Relaxed structures from a DFT study of the D513 Ni2Al3(11-20) / 3 O atoms per nm² / D513 Ni2Al3(11-20) junction

They can include metastable forms and reference structures, such as a clean host or a free molecule. Learned potentials proposed many of the starting structures, and made any amorphous part.

The stack (Al60Ni40O2), relaxed in r2SCAN under constraints:
102
Lattice="8.4748 0 0 2.8852 7.9685 0 0 0 32" pbc="T T F"
Al 6.545 0.737 6.5
Ni 0.538 1.246 6.5
Al 2.84 1.992 6.5
Ni 5.142 2.738 6.5
Al 7.609 3.247 6.5
Al 3.75 4.721 6.5
Ni 6.218 5.231 6.5
Al 8.52 5.976 6.5
Ni 10.822 6.722 6.5
Al 4.815 7.231 6.5
Al 0 0 8.503
Ni 2.302 0.746 8.503
Al 4.769 1.255 8.503
Al 9.385 2.729 8.503
Ni 3.378 3.239 8.503
Al 5.68 3.984 8.503
Ni 7.982 4.73 8.503
Al 1.975 5.239 8.503
Al 6.59 6.713 8.503
Ni 9.058 7.223 8.503
Al 6.556 0.737 10.508
Ni 0.541 1.257 10.494
Al 2.841 1.998 10.498
Ni 5.142 2.726 10.501
Al 7.601 3.252 10.496
Al 3.762 4.721 10.508
Ni 6.22 5.242 10.494
Al 8.52 5.982 10.498
Ni 10.822 6.71 10.501
Al 4.806 7.236 10.496
Ni 2.283 0.776 12.498
Al 4.767 1.258 12.5
Al 9.365 2.733 12.486
Ni 3.383 3.221 12.534
Al 5.689 3.97 12.497
Ni 7.963 4.761 12.498
Al 1.973 5.242 12.5
Al 6.57 6.717 12.486
Ni 9.063 7.205 12.534
Al 2.894 7.954 12.497
Al 6.545 0.712 14.42
Al 3.75 4.697 14.42
Ni 0.469 1.277 14.483
Al 7.705 3.373 14.512
Ni 6.15 5.261 14.483
Al 4.91 7.357 14.512
Al 2.864 1.944 14.603
Ni 5.231 2.782 14.604
Al 8.544 5.928 14.603
Ni 10.911 6.766 14.604
O 3.348 0.352 15.511
O 9.028 4.336 15.511
Ni 7.145 1.906 16.419
Al 1.037 2.744 16.42
Ni 4.35 5.89 16.419
Al 6.717 6.728 16.42
Al 4.671 1.315 16.511
Ni 3.432 3.411 16.539
Al 10.351 5.299 16.511
Ni 9.111 7.395 16.539
Al 5.831 3.976 16.602
Al 3.036 7.96 16.602
Al 6.687 0.718 18.525
Ni 8.992 1.467 18.488
Al 3.01 1.955 18.536
Al 7.608 3.43 18.522
Ni 1.618 3.912 18.524
Al 3.892 4.702 18.525
Ni 6.198 5.452 18.488
Al 8.69 5.939 18.536
Al 4.813 7.415 18.522
Ni 7.298 7.896 18.524
Al 4.774 1.436 20.526
Ni 7.234 1.962 20.521
Al 1.06 2.69 20.525
Ni 3.36 3.431 20.528
Al 5.819 3.951 20.514
Al 1.98 5.421 20.526
Ni 4.439 5.946 20.521
Al 6.74 6.675 20.525
Ni 9.04 7.415 20.528
Al 3.024 7.935 20.514
Al 6.695 0.704 22.519
Ni 8.997 1.45 22.519
Al 2.99 1.959 22.519
Al 7.606 3.433 22.519
Ni 1.599 3.943 22.519
Al 3.901 4.688 22.519
Ni 6.202 5.434 22.519
Al 8.67 5.943 22.519
Al 4.811 7.418 22.519
Ni 7.279 7.927 22.519
Al 4.766 1.441 24.522
Ni 7.234 1.951 24.522
Al 1.061 2.696 24.522
Ni 3.362 3.442 24.522
Al 5.83 3.951 24.522
Al 1.971 5.425 24.522
Ni 4.439 5.935 24.522
Al 6.741 6.681 24.522
Ni 9.042 7.426 24.522
Al 3.035 7.936 24.522

The stack (Al60Ni40O2), relaxed in r2SCAN under constraints:
102
Lattice="8.4748 0 0 2.8852 7.9685 0 0 0 32" pbc="T T F"
Al 6.545 0.737 6.5
Ni 0.538 1.246 6.5
Al 2.84 1.992 6.5
Ni 5.142 2.738 6.5
Al 7.609 3.247 6.5
Al 3.75 4.721 6.5
Ni 6.218 5.231 6.5
Al 8.52 5.976 6.5
Ni 10.822 6.722 6.5
Al 4.815 7.231 6.5
Al 0 0 8.503
Ni 2.302 0.746 8.503
Al 4.769 1.255 8.503
Al 9.385 2.729 8.503
Ni 3.378 3.239 8.503
Al 5.68 3.984 8.503
Ni 7.982 4.73 8.503
Al 1.975 5.239 8.503
Al 6.59 6.713 8.503
Ni 9.058 7.223 8.503
Al 6.547 0.751 10.487
Ni 0.541 1.239 10.516
Al 2.846 1.992 10.505
Ni 5.138 2.75 10.514
Al 7.599 3.247 10.501
Al 3.747 4.716 10.506
Ni 6.216 5.23 10.53
Al 8.509 5.968 10.476
Ni 10.803 6.722 10.49
Al 4.812 7.229 10.505
Al 9.375 2.685 12.439
Ni 9.008 7.252 12.409
Ni 2.311 0.757 12.521
Al 4.781 1.26 12.507
Al 5.694 3.994 12.538
Ni 8.035 4.754 12.547
Al 2.066 5.332 12.517
Al 6.606 6.727 12.526
Ni 3.358 3.215 12.584
Al 2.91 7.886 12.579
O 3.398 6.275 13.508
Al 6.684 0.649 14.398
Al 7.569 3.266 14.432
Ni 9.884 3.907 14.447
Al 4.754 7.227 14.436
Ni 5.234 2.676 14.535
Al 3.749 4.716 14.547
Al 8.59 6.016 14.521
Ni 0.586 1.369 14.59
Al 2.927 1.938 14.579
Ni 6.244 5.278 14.648
O 9.702 7.093 15.511
Al 10.385 5.364 16.436
Ni 2.35 0.562 16.508
Al 4.66 1.395 16.526
Ni 7.045 2.075 16.455
Ni 8.069 4.552 16.47
Al 11.202 7.928 16.48
Al 1.029 2.616 16.594
Al 5.607 4.007 16.618
Ni 4.289 6.027 16.566
Al 6.654 6.562 16.651
Ni 4.187 0.085 18.497
Al 6.669 0.601 18.524
Al 7.56 3.317 18.529
Ni 9.852 4.085 18.507
Ni 2.473 6.545 18.521
Al 2.777 2.064 18.558
Ni 5.258 2.557 18.556
Al 3.857 4.57 18.557
Al 8.483 6.049 18.552
Al 4.748 7.315 18.563
Al 8.424 0.069 20.539
Ni 2.421 0.589 20.542
Al 4.726 1.308 20.546
Ni 7.019 2.062 20.536
Al 1.002 2.585 20.54
Al 5.637 4.054 20.55
Ni 8.096 4.573 20.538
Al 10.394 5.307 20.542
Al 6.683 6.562 20.533
Ni 4.215 6.048 20.552
Ni 4.178 0.078 22.541
Al 6.646 0.588 22.541
Al 2.787 2.062 22.541
Ni 5.254 2.571 22.541
Al 7.556 3.317 22.541
Ni 9.858 4.062 22.541
Al 3.851 4.572 22.541
Al 8.467 6.046 22.541
Ni 2.459 6.555 22.541
Al 4.761 7.301 22.541
Al 8.421 0.07 24.544
Ni 2.414 0.579 24.544
Al 4.716 1.325 24.544
Ni 7.018 2.07 24.544
Al 1.011 2.58 24.544
Al 5.627 4.054 24.544
Ni 8.094 4.563 24.544
Al 10.396 5.309 24.544
Ni 4.223 6.055 24.544
Al 6.691 6.564 24.544

The stack (Al60Ni40O2), relaxed in r2SCAN under constraints:
102
Lattice="8.4748 0 0 2.8852 7.9685 0 0 0 32" pbc="T T F"
Al 6.545 0.737 6.5
Ni 0.538 1.246 6.5
Al 2.84 1.992 6.5
Ni 5.142 2.738 6.5
Al 7.609 3.247 6.5
Al 3.75 4.721 6.5
Ni 6.218 5.231 6.5
Al 8.52 5.976 6.5
Ni 10.822 6.722 6.5
Al 4.815 7.231 6.5
Al 0 0 8.503
Ni 2.302 0.746 8.503
Al 4.769 1.255 8.503
Al 9.385 2.729 8.503
Ni 3.378 3.239 8.503
Al 5.68 3.984 8.503
Ni 7.982 4.73 8.503
Al 1.975 5.239 8.503
Al 6.59 6.713 8.503
Ni 9.058 7.223 8.503
Al 6.55 0.746 10.489
Ni 0.534 1.234 10.527
Al 2.84 1.989 10.506
Ni 5.132 2.748 10.504
Al 7.604 3.244 10.501
Al 3.747 4.717 10.496
Ni 6.22 5.229 10.52
Al 8.518 5.968 10.479
Ni 10.813 6.723 10.488
Al 4.813 7.229 10.504
Ni 9.05 7.238 12.411
Ni 2.313 0.759 12.535
Al 4.777 1.264 12.481
Al 9.383 2.682 12.45
Al 5.705 3.985 12.509
Ni 8.033 4.742 12.547
Al 2.075 5.341 12.516
Al 6.622 6.723 12.492
Ni 3.346 3.218 12.577
Al 2.909 7.873 12.61
O 3.461 6.261 13.479
Al 6.585 0.663 14.391
Al 7.587 3.253 14.423
Al 4.807 7.223 14.43
Ni 5.252 2.716 14.496
Ni 1.434 3.945 14.463
Al 3.792 4.718 14.504
Al 8.542 6.035 14.501
Ni 0.569 1.323 14.614
Al 2.954 1.935 14.596
Ni 6.226 5.215 14.635
O 8.378 7.563 15.512
Al 4.825 1.196 16.414
Ni 7.153 2.034 16.442
Ni 2.44 0.544 16.537
Ni 8.164 4.521 16.455
Al 2.067 5.18 16.51
Ni 4.386 6 16.52
Al 6.866 6.618 16.514
Al 0.077 0.016 16.62
Al 1.11 2.579 16.605
Al 5.689 3.957 16.601
Ni 4.26 0.036 18.513
Al 6.732 0.533 18.531
Al 2.877 2.006 18.537
Ni 5.353 2.484 18.5
Al 7.645 3.259 18.518
Ni 1.47 4.019 18.53
Al 8.547 5.982 18.525
Ni 2.548 6.496 18.483
Al 3.952 4.511 18.552
Al 4.866 7.243 18.554
Al 0.049 0.015 20.522
Ni 2.516 0.53 20.537
Al 4.814 1.266 20.53
Ni 7.113 2.002 20.524
Al 1.096 2.522 20.532
Al 5.731 3.99 20.526
Ni 8.189 4.514 20.521
Al 2.008 5.264 20.53
Ni 4.31 5.988 20.53
Al 6.78 6.507 20.524
Ni 4.272 0.021 22.524
Al 6.739 0.53 22.524
Al 2.88 2.004 22.524
Ni 5.348 2.514 22.524
Al 7.65 3.259 22.524
Ni 1.477 4.005 22.524
Al 3.944 4.514 22.524
Al 8.56 5.989 22.524
Ni 2.553 6.498 22.524
Al 4.855 7.244 22.524
Al 0.04 0.012 24.527
Ni 2.508 0.521 24.527
Al 4.81 1.267 24.527
Ni 7.111 2.013 24.527
Al 1.104 2.522 24.527
Al 5.72 3.996 24.527
Ni 8.188 4.506 24.527
Al 2.015 5.251 24.527
Ni 4.317 5.997 24.527
Al 6.784 6.506 24.527

The stack (Al60Ni40O2), relaxed in r2SCAN under constraints:
102
Lattice="8.4748 0 0 2.8852 7.9685 0 0 0 32" pbc="T T F"
Al 6.545 0.737 6.5
Ni 0.538 1.246 6.5
Al 2.84 1.992 6.5
Ni 5.142 2.738 6.5
Al 7.609 3.247 6.5
Al 3.75 4.721 6.5
Ni 6.218 5.231 6.5
Al 8.52 5.976 6.5
Ni 10.822 6.722 6.5
Al 4.815 7.231 6.5
Al 0 0 8.503
Ni 2.302 0.746 8.503
Al 4.769 1.255 8.503
Al 9.385 2.729 8.503
Ni 3.378 3.239 8.503
Al 5.68 3.984 8.503
Ni 7.982 4.73 8.503
Al 1.975 5.239 8.503
Al 6.59 6.713 8.503
Ni 9.058 7.223 8.503
Al 6.548 0.736 10.504
Ni 0.547 1.251 10.5
Al 2.842 1.988 10.514
Ni 5.147 2.736 10.502
Al 7.611 3.248 10.5
Al 3.75 4.724 10.508
Ni 6.212 5.233 10.488
Al 8.525 5.979 10.494
Ni 10.818 6.725 10.506
Al 4.802 7.237 10.496
Al 6.553 6.687 12.421
Al 4.775 1.303 12.463
Al 9.386 2.734 12.487
Ni 3.376 3.255 12.527
Al 5.675 3.983 12.511
Ni 7.97 4.735 12.475
Al 1.978 5.255 12.506
Ni 9.025 7.221 12.544
Al 2.892 7.963 12.494
Ni 2.333 0.757 12.581
Al 6.594 0.771 14.412
Ni 6.199 5.318 14.431
Ni 0.484 1.278 14.468
Al 7.685 3.36 14.5
Al 3.775 4.751 14.503
Ni 10.828 6.767 14.534
Ni 7.181 7.895 14.454
Al 2.838 2.014 14.59
Ni 5.184 2.76 14.614
Al 8.568 5.874 14.561
Al 4.767 7.254 14.618
O 8.976 4.321 15.526
Al 1.038 2.731 16.437
Al 10.357 5.252 16.431
Al 0.165 0.033 16.539
Ni 7.178 1.929 16.453
Ni 3.418 3.361 16.546
Al 6.586 6.652 16.522
Ni 9.106 7.391 16.479
Al 4.763 1.351 16.571
Al 5.811 4.043 16.582
O 4.716 7.228 16.641
Al 6.743 0.684 18.518
Ni 0.542 1.46 18.523
Al 7.644 3.402 18.531
Ni 1.704 3.922 18.502
Al 4.034 4.557 18.532
Al 8.745 5.907 18.536
Al 4.916 7.429 18.523
Ni 7.349 7.862 18.52
Al 3.038 1.923 18.554
Ni 6.306 5.383 18.586
Al 4.836 1.408 20.526
Ni 7.294 1.926 20.537
Al 1.111 2.691 20.522
Ni 3.421 3.397 20.546
Al 2.053 5.398 20.514
Ni 4.5 5.921 20.475
Al 6.823 6.645 20.545
Ni 9.117 7.392 20.524
Al 3.093 7.913 20.498
Al 5.895 3.913 20.557
Al 6.761 0.677 22.522
Ni 0.588 1.423 22.522
Al 3.056 1.932 22.522
Al 7.671 3.406 22.522
Ni 1.664 3.916 22.522
Al 3.966 4.661 22.522
Ni 6.268 5.407 22.522
Al 8.736 5.916 22.522
Al 4.877 7.39 22.522
Ni 7.344 7.9 22.522
Al 4.831 1.414 24.525
Ni 7.299 1.923 24.525
Al 1.126 2.669 24.525
Ni 3.428 3.415 24.525
Al 5.896 3.924 24.525
Al 2.037 5.398 24.525
Ni 4.504 5.908 24.525
Al 6.806 6.653 24.525
Ni 9.108 7.399 24.525
Al 3.101 7.908 24.525

The stack (Al60Ni40O2), relaxed in r2SCAN under constraints:
102
Lattice="8.4748 0 0 2.8852 7.9685 0 0 0 32" pbc="T T F"
Al 6.545 0.737 6.5
Ni 0.538 1.246 6.5
Al 2.84 1.992 6.5
Ni 5.142 2.738 6.5
Al 7.609 3.247 6.5
Al 3.75 4.721 6.5
Ni 6.218 5.231 6.5
Al 8.52 5.976 6.5
Ni 10.822 6.722 6.5
Al 4.815 7.231 6.5
Al 0 0 8.503
Ni 2.302 0.746 8.503
Al 4.769 1.255 8.503
Al 9.385 2.729 8.503
Ni 3.378 3.239 8.503
Al 5.68 3.984 8.503
Ni 7.982 4.73 8.503
Al 1.975 5.239 8.503
Al 6.59 6.713 8.503
Ni 9.058 7.223 8.503
Al 6.547 0.735 10.5
Ni 0.544 1.254 10.497
Al 2.842 1.996 10.507
Ni 5.148 2.737 10.505
Al 7.611 3.244 10.508
Al 3.754 4.724 10.508
Ni 6.216 5.228 10.49
Al 8.529 5.97 10.495
Ni 10.819 6.722 10.502
Al 4.802 7.236 10.498
Al 6.573 6.681 12.412
Al 8.47 0.016 12.485
Al 4.782 1.306 12.467
Al 9.384 2.723 12.513
Ni 3.373 3.247 12.531
Al 5.667 3.993 12.526
Ni 7.971 4.721 12.484
Al 1.987 5.252 12.502
Ni 9.03 7.22 12.541
Ni 2.339 0.763 12.55
Al 6.59 0.763 14.421
Al 4.766 7.229 14.414
Ni 0.505 1.22 14.549
Al 7.678 3.345 14.53
Al 3.765 4.739 14.523
Ni 6.182 5.322 14.469
Al 8.586 5.857 14.54
Ni 10.836 6.76 14.521
Ni 7.167 7.896 14.47
Al 2.828 1.996 14.593
Ni 5.179 2.751 14.624
O 8.979 4.296 15.517
Al 10.335 5.258 16.423
Ni 7.167 1.905 16.471
Al 1.039 2.702 16.452
Ni 3.401 3.354 16.545
Al 6.778 6.549 16.513
Ni 9.058 7.396 16.455
Al 4.726 1.344 16.563
Al 5.779 4.019 16.623
Al 2.972 7.902 16.605
O 3.767 6.563 17.476
Al 3.904 4.921 18.368
Al 6.684 0.739 18.527
Ni 9.006 1.517 18.536
Al 3.017 1.966 18.538
Al 7.648 3.444 18.531
Ni 1.693 3.95 18.5
Al 8.758 5.95 18.538
Ni 7.275 7.881 18.496
Ni 6.321 5.418 18.593
Al 4.852 7.459 18.65
Al 4.796 1.448 20.527
Ni 7.261 1.972 20.543
Al 1.099 2.73 20.531
Ni 3.406 3.464 20.506
Al 5.853 3.952 20.519
Al 2.032 5.438 20.531
Ni 4.496 5.945 20.547
Ni 9.087 7.433 20.521
Al 3.057 7.964 20.549
Al 6.807 6.67 20.558
Al 6.734 0.721 22.532
Ni 0.561 1.467 22.532
Al 3.029 1.976 22.532
Al 7.645 3.45 22.532
Ni 1.637 3.96 22.532
Al 3.939 4.706 22.532
Ni 6.241 5.451 22.532
Al 8.709 5.961 22.532
Al 4.85 7.435 22.532
Ni 7.317 7.944 22.532
Al 4.805 1.458 24.535
Ni 7.272 1.968 24.535
Al 1.099 2.713 24.535
Ni 3.401 3.459 24.535
Al 5.869 3.968 24.535
Al 2.01 5.443 24.535
Ni 4.477 5.952 24.535
Al 6.779 6.698 24.535
Ni 9.081 7.443 24.535
Al 3.074 7.953 24.535

The stack (Al60Ni40O2), relaxed in r2SCAN under constraints:
102
Lattice="8.4748 0 0 2.8852 7.9685 0 0 0 32" pbc="T T F"
Al 6.545 0.737 6.5
Ni 0.538 1.246 6.5
Al 2.84 1.992 6.5
Ni 5.142 2.738 6.5
Al 7.609 3.247 6.5
Al 3.75 4.721 6.5
Ni 6.218 5.231 6.5
Al 8.52 5.976 6.5
Ni 10.822 6.722 6.5
Al 4.815 7.231 6.5
Al 0 0 8.503
Ni 2.302 0.746 8.503
Al 4.769 1.255 8.503
Al 9.385 2.729 8.503
Ni 3.378 3.239 8.503
Al 5.68 3.984 8.503
Ni 7.982 4.73 8.503
Al 1.975 5.239 8.503
Al 6.59 6.713 8.503
Ni 9.058 7.223 8.503
Al 6.546 0.75 10.507
Ni 0.536 1.226 10.521
Al 2.846 1.992 10.5
Ni 5.145 2.752 10.514
Al 7.618 3.254 10.514
Al 3.746 4.718 10.485
Ni 6.217 5.231 10.513
Al 8.515 5.97 10.497
Ni 10.8 6.732 10.473
Al 4.826 7.229 10.507
Ni 9.032 7.253 12.447
Ni 2.324 0.753 12.491
Al 4.792 1.27 12.519
Al 9.378 2.687 12.453
Ni 3.349 3.222 12.545
Al 5.705 4 12.519
Al 2.059 5.315 12.492
Al 6.606 6.724 12.532
Ni 8.057 4.741 12.563
Al 2.907 7.883 12.604
O 3.48 6.243 13.324
Al 6.63 0.685 14.52
Ni 0.609 1.345 14.521
Al 2.937 1.871 14.515
Ni 5.166 2.773 14.521
Al 7.571 3.216 14.519
Ni 1.465 3.885 14.519
Al 3.782 4.805 14.522
Ni 6.308 5.248 14.52
Al 8.611 6.083 14.516
Al 4.737 7.191 14.522
O 3.482 6.239 15.729
Al 2.906 7.883 16.437
Ni 2.328 0.752 16.54
Al 4.792 1.268 16.52
Ni 3.347 3.218 16.488
Al 5.709 3.999 16.521
Ni 8.062 4.743 16.47
Al 6.609 6.723 16.508
Al 9.382 2.686 16.587
Al 2.057 5.313 16.552
Ni 9.031 7.25 16.586
Al 6.546 0.745 18.533
Ni 0.542 1.221 18.517
Al 2.849 1.989 18.536
Ni 5.144 2.753 18.524
Al 7.622 3.252 18.521
Ni 6.226 5.227 18.526
Al 8.521 5.97 18.543
Al 4.832 7.228 18.534
Al 3.743 4.715 18.557
Ni 10.801 6.732 18.571
Al 0.007 0 20.544
Ni 2.309 0.736 20.541
Al 4.767 1.253 20.535
Al 9.39 2.721 20.526
Ni 3.385 3.239 20.542
Al 5.685 3.981 20.539
Ni 7.981 4.718 20.538
Al 1.97 5.236 20.541
Al 6.602 6.714 20.537
Ni 9.06 7.232 20.55
Al 6.549 0.734 22.536
Ni 0.542 1.244 22.536
Al 2.844 1.989 22.536
Ni 5.145 2.735 22.536
Al 7.613 3.244 22.536
Al 3.754 4.718 22.536
Ni 6.222 5.228 22.536
Al 8.524 5.973 22.536
Ni 10.825 6.719 22.536
Al 4.818 7.229 22.536
Ni 2.305 0.743 24.539
Al 4.773 1.252 24.539
Al 9.389 2.726 24.539
Ni 3.382 3.236 24.539
Al 5.684 3.981 24.539
Ni 7.985 4.727 24.539
Al 1.978 5.236 24.539
Al 6.594 6.711 24.539
Ni 9.062 7.22 24.539
Al 2.889 7.966 24.539

The stack (Al60Ni40O2), relaxed in r2SCAN under constraints:
102
Lattice="8.4748 0 0 2.8852 7.9685 0 0 0 32" pbc="T T F"
Al 6.545 0.737 6.5
Ni 0.538 1.246 6.5
Al 2.84 1.992 6.5
Ni 5.142 2.738 6.5
Al 7.609 3.247 6.5
Al 3.75 4.721 6.5
Ni 6.218 5.231 6.5
Al 8.52 5.976 6.5
Ni 10.822 6.722 6.5
Al 4.815 7.231 6.5
Al 0 0 8.503
Ni 2.302 0.746 8.503
Al 4.769 1.255 8.503
Al 9.385 2.729 8.503
Ni 3.378 3.239 8.503
Al 5.68 3.984 8.503
Ni 7.982 4.73 8.503
Al 1.975 5.239 8.503
Al 6.59 6.713 8.503
Ni 9.058 7.223 8.503
Al 6.557 0.741 10.498
Ni 0.533 1.236 10.538
Al 2.821 1.982 10.495
Ni 5.146 2.73 10.478
Al 7.63 3.252 10.5
Al 3.76 4.719 10.499
Ni 6.208 5.239 10.513
Al 8.5 5.996 10.484
Ni 10.813 6.734 10.505
Al 4.794 7.243 10.517
Al 4.773 1.272 12.426
Al 2.006 5.286 12.441
Al 9.39 2.737 12.518
Ni 3.4 3.209 12.465
Al 5.773 3.902 12.48
Ni 8.036 4.755 12.545
Al 6.536 6.673 12.477
Ni 8.966 7.226 12.496
Ni 2.299 0.791 12.607
Al 11.329 7.906 12.615
O 3.249 6.257 13.675
Al 3.912 4.689 14.265
Ni 4.099 0.109 14.486
Al 6.593 0.629 14.466
Ni 5.189 2.641 14.481
Al 7.627 3.297 14.481
Al 8.447 6.035 14.547
Al 4.684 7.252 14.461
Ni 0.507 1.333 14.643
Ni 6.178 5.241 14.587
Al 2.692 2.38 14.687
O 2.639 4.19 15.403
Ni 2.228 0.662 16.471
Al 4.564 1.376 16.502
Ni 6.892 2.007 16.464
Al 6.496 6.643 16.536
Al 5.532 4.02 16.579
Ni 7.908 4.654 16.56
Al 10.246 5.203 16.575
Ni 8.924 7.265 16.576
Al 11.24 7.954 16.591
Al 9.22 2.575 16.726
Ni 4.003 0.091 18.48
Ni 5.058 2.624 18.526
Ni 10.756 6.543 18.503
Al 4.567 7.335 18.519
Al 6.495 0.65 18.583
Al 2.619 2.074 18.561
Al 7.35 3.355 18.565
Ni 9.665 4.068 18.574
Al 8.256 6.041 18.629
Al 3.661 4.579 18.659
Al 4.531 1.339 20.548
Ni 4.049 6.079 20.545
Al 8.244 0.084 20.553
Ni 2.234 0.602 20.555
Ni 6.83 2.084 20.553
Al 9.301 2.592 20.561
Al 5.463 4.078 20.591
Ni 7.913 4.588 20.568
Al 10.209 5.344 20.574
Al 6.497 6.594 20.564
Ni 3.997 0.099 22.559
Al 6.464 0.609 22.559
Al 2.605 2.083 22.559
Ni 5.073 2.592 22.559
Al 7.375 3.338 22.559
Ni 9.677 4.083 22.559
Al 3.67 4.593 22.559
Al 8.285 6.067 22.559
Ni 10.753 6.576 22.559
Al 4.58 7.322 22.559
Al 8.24 0.091 24.562
Ni 2.233 0.6 24.562
Al 4.535 1.346 24.562
Ni 6.837 2.091 24.562
Al 9.304 2.601 24.562
Al 5.445 4.075 24.562
Ni 7.913 4.584 24.562
Al 10.215 5.33 24.562
Ni 4.042 6.076 24.562
Al 6.51 6.585 24.562

The stack (Al60Ni40O2), relaxed in r2SCAN under constraints:
102
Lattice="8.4748 0 0 2.8852 7.9685 0 0 0 32" pbc="T T F"
Al 6.545 0.737 6.5
Ni 0.538 1.246 6.5
Al 2.84 1.992 6.5
Ni 5.142 2.738 6.5
Al 7.609 3.247 6.5
Al 3.75 4.721 6.5
Ni 6.218 5.231 6.5
Al 8.52 5.976 6.5
Ni 10.822 6.722 6.5
Al 4.815 7.231 6.5
Al 0 0 8.503
Ni 2.302 0.746 8.503
Al 4.769 1.255 8.503
Al 9.385 2.729 8.503
Ni 3.378 3.239 8.503
Al 5.68 3.984 8.503
Ni 7.982 4.73 8.503
Al 1.975 5.239 8.503
Al 6.59 6.713 8.503
Ni 9.058 7.223 8.503
Al 6.559 0.739 10.503
Ni 0.535 1.249 10.502
Al 2.826 2 10.505
Ni 5.131 2.727 10.492
Al 7.599 3.25 10.483
Al 3.757 4.73 10.504
Ni 6.227 5.251 10.497
Al 8.519 5.971 10.501
Ni 10.816 6.71 10.5
Al 4.817 7.245 10.506
Ni 2.274 0.785 12.547
Al 4.752 1.25 12.485
Al 9.33 2.702 12.474
Ni 3.41 3.254 12.507
Al 5.724 3.976 12.456
Ni 7.992 4.741 12.548
Al 1.965 5.221 12.515
Al 6.544 6.717 12.528
Ni 9.06 7.207 12.491
Al 2.929 7.877 12.513
Al 3.907 4.825 14.315
Al 6.479 0.644 14.427
Ni 5.222 2.749 14.449
Al 7.56 3.239 14.437
Ni 8.816 1.208 14.484
Al 2.728 2.281 14.526
Al 8.509 6.022 14.519
Ni 6.233 5.266 14.556
Ni 10.889 6.677 14.61
Al 5.058 7.533 14.717
O 1.958 3.517 15.64
O 3.091 0.923 15.659
Ni 4.422 5.888 16.438
Al 4.679 1.142 16.488
Ni 7.07 1.824 16.476
Al 5.657 3.826 16.542
Al 2.074 5.124 16.538
Ni 9.084 7.193 16.523
Al 9.345 2.521 16.627
Al 6.849 6.319 16.618
Al 2.982 7.836 16.626
Al 3.787 4.547 18.505
Al 4.802 7.228 18.546
Al 6.736 0.449 18.557
Ni 0.537 1.285 18.593
Ni 5.265 2.463 18.569
Al 7.588 3.286 18.578
Ni 6.108 5.195 18.579
Al 8.699 5.757 18.579
Ni 7.3 7.768 18.555
Al 2.915 1.758 18.699
Ni 1.515 3.752 18.659
Ni 7.179 1.771 20.535
Al 4.749 1.217 20.648
Al 1.011 2.526 20.632
Ni 3.364 3.253 20.556
Al 5.796 3.793 20.635
Al 1.96 5.247 20.607
Ni 4.407 5.763 20.567
Al 6.711 6.497 20.567
Ni 9.024 7.222 20.585
Al 3.013 7.75 20.586
Al 6.67 0.519 22.585
Ni 0.497 1.265 22.585
Al 2.965 1.774 22.585
Al 7.58 3.248 22.585
Ni 1.573 3.757 22.585
Al 3.875 4.503 22.585
Ni 6.177 5.249 22.585
Al 8.645 5.758 22.585
Al 4.786 7.232 22.585
Ni 7.253 7.742 22.585
Al 4.74 1.256 24.588
Ni 7.208 1.765 24.588
Al 1.035 2.511 24.588
Ni 3.337 3.257 24.588
Al 5.805 3.766 24.588
Al 1.946 5.24 24.588
Ni 4.413 5.75 24.588
Al 6.715 6.495 24.588
Ni 9.017 7.241 24.588
Al 3.01 7.75 24.588

The stack (Al60Ni40O2), relaxed in r2SCAN under constraints:
102
Lattice="8.4748 0 0 2.8852 7.9685 0 0 0 32" pbc="T T F"
Al 6.545 0.737 6.5
Ni 0.538 1.246 6.5
Al 2.84 1.992 6.5
Ni 5.142 2.738 6.5
Al 7.609 3.247 6.5
Al 3.75 4.721 6.5
Ni 6.218 5.231 6.5
Al 8.52 5.976 6.5
Ni 10.822 6.722 6.5
Al 4.815 7.231 6.5
Al 0 0 8.503
Ni 2.302 0.746 8.503
Al 4.769 1.255 8.503
Al 9.385 2.729 8.503
Ni 3.378 3.239 8.503
Al 5.68 3.984 8.503
Ni 7.982 4.73 8.503
Al 1.975 5.239 8.503
Al 6.59 6.713 8.503
Ni 9.058 7.223 8.503
Al 6.545 0.742 10.497
Ni 0.541 1.25 10.489
Al 2.843 2.006 10.504
Ni 5.144 2.741 10.5
Al 7.607 3.249 10.501
Al 3.747 4.717 10.516
Ni 6.216 5.231 10.492
Al 8.528 5.965 10.501
Ni 10.826 6.719 10.502
Al 4.815 7.229 10.504
Al 8.46 0.015 12.495
Ni 2.291 0.748 12.485
Al 4.763 1.268 12.495
Al 9.37 2.708 12.456
Al 5.673 3.987 12.495
Ni 8.011 4.723 12.525
Al 2.006 5.278 12.495
Al 6.605 6.707 12.484
Ni 9.057 7.24 12.501
Ni 3.346 3.239 12.58
Al 4.848 7.283 14.431
Al 6.526 0.732 14.496
Ni 0.495 1.287 14.472
Ni 5.14 2.754 14.52
Al 7.563 3.228 14.516
Al 3.83 4.778 14.549
Ni 6.225 5.219 14.481
Al 8.571 5.983 14.49
Al 2.885 1.853 14.59
Ni 1.503 3.901 14.58
Ni 10.872 6.752 14.57
O 3.239 0.326 15.597
Al 6.73 6.724 16.282
Al 4.758 1.294 16.457
Ni 3.359 3.337 16.536
Al 5.701 3.962 16.522
Ni 8.017 4.708 16.489
Al 8.374 0.135 16.56
Al 9.386 2.643 16.604
Al 1.985 5.313 16.589
Ni 9.038 7.237 16.553
O 5.607 6.729 17.588
Ni 4.995 2.725 18.519
Al 7.514 3.253 18.545
Al 6.394 0.734 18.569
Ni 8.874 1.29 18.605
Al 2.675 2.079 18.579
Al 3.598 4.692 18.632
Ni 6.135 5.178 18.631
Al 8.488 5.923 18.555
Ni 10.736 6.757 18.595
Al 4.549 7.281 18.818
Al 8.274 0.086 20.634
Ni 2.176 0.765 20.592
Al 4.637 1.279 20.572
Al 9.255 2.764 20.605
Ni 3.247 3.257 20.612
Al 5.549 3.979 20.596
Ni 7.851 4.747 20.585
Al 10.328 5.271 20.618
Ni 8.911 7.24 20.576
Al 6.495 6.733 20.675
Al 6.411 0.753 22.604
Ni 8.879 1.262 22.604
Al 2.706 2.008 22.604
Ni 5.008 2.754 22.604
Al 7.475 3.263 22.604
Al 3.616 4.737 22.604
Ni 6.084 5.247 22.604
Al 8.386 5.992 22.604
Ni 10.688 6.738 22.604
Al 4.681 7.247 22.604
Al 8.341 0.016 24.606
Ni 2.168 0.762 24.606
Al 4.635 1.271 24.606
Al 9.251 2.745 24.606
Ni 3.244 3.255 24.606
Al 5.546 4 24.606
Ni 7.848 4.746 24.606
Al 10.315 5.255 24.606
Al 6.456 6.73 24.606
Ni 8.924 7.239 24.606
